Relaxed crystal structures

LiCo2Si2 (I4/mmm), relaxed in r2SCAN:
{"group": "I4/mmm", "cell": {"a": 3.729, "c": 9.558}, "sites": [["Li", "2a", 0, 0, 0], ["Co", "4d", 0, 0.5, 0.25], ["Si", "4e", 0, 0, 0.3752]]}

ZrMnFeSi2 (I-4m2), relaxed in r2SCAN:
{"group": "I-4m2", "cell": {"a": 3.697, "c": 10.532}, "sites": [["Zr", "2a", 0, 0, 0], ["Mn", "2c", 0, 0.5, 0.25], ["Fe", "2d", 0, 0.5, 0.75], ["Si", "4e", 0, 0, 0.3902]]}

ScMnCoSi2 (I-4m2), relaxed in r2SCAN:
{"group": "I-4m2", "cell": {"a": 3.745, "c": 10.166}, "sites": [["Sc", "2a", 0, 0, 0], ["Mn", "2c", 0, 0.5, 0.25], ["Co", "2d", 0, 0.5, 0.75], ["Si", "4e", 0, 0, 0.3862]]}

MoRe2AlSi (I4mm), relaxed in r2SCAN:
{"group": "I4mm", "cell": {"a": 3.128, "c": 14.448}, "sites": [["Mo", "2a", 0, 0, 0], ["Re", "2a", 0, 0, 0.3817], ["Re", "2a", 0, 0, 0.6048], ["Al", "2a", 0, 0, 0.1988], ["Si", "2a", 0, 0, 0.7987]]}

WRe2AlSi (I4mm), relaxed in r2SCAN:
{"group": "I4mm", "cell": {"a": 3.128, "c": 14.472}, "sites": [["W", "2a", 0, 0, 0], ["Re", "2a", 0, 0, 0.3822], ["Re", "2a", 0, 0, 0.6058], ["Al", "2a", 0, 0, 0.1991], ["Si", "2a", 0, 0, 0.7988]]}

VRe2Si2 (I4/mmm), relaxed in r2SCAN:
{"group": "I4/mmm", "cell": {"a": 3.107, "c": 13.785}, "sites": [["V", "2a", 0, 0, 0], ["Re", "4e", 0, 0, 0.3863], ["Si", "4e", 0, 0, 0.1992]]}

TaRe2Si2 (I4/mmm), relaxed in r2SCAN:
{"group": "I4/mmm", "cell": {"a": 3.138, "c": 14.437}, "sites": [["Ta", "2a", 0, 0, 0], ["Re", "4e", 0, 0, 0.3784], ["Si", "4e", 0, 0, 0.2009]]}

VRe2Si2 (I4/mmm), relaxed in PBEsol:
{"group": "I4/mmm", "cell": {"a": 3.094, "c": 13.733}, "sites": [["V", "2a", 0, 0, 0], ["Re", "4e", 0, 0, 0.3877], ["Si", "4e", 0, 0, 0.1988]]}

VRe2Si2 (P4/mmm), relaxed in r2SCAN:
{"group": "P4/mmm", "cell": {"a": 3.11, "c": 13.754}, "sites": [["Re", "1a", 0, 0, 0], ["Si", "2h", 0.5, 0.5, 0.0959], ["Si", "2g", 0, 0, 0.1967], ["Re", "2h", 0.5, 0.5, 0.2768], ["V", "2g", 0, 0, 0.3984], ["Re", "1d", 0.5, 0.5, 0.5]]}

VRe2Si2 (P4/mbm), relaxed in r2SCAN:
{"group": "P4/mbm", "cell": {"a": 6.8, "c": 2.98}, "sites": [["V", "2a", 0, 0, 0], ["Re", "4h", 0.1531, 0.6531, 0.5], ["Si", "4g", 0.3586, 0.8586, 0]]}
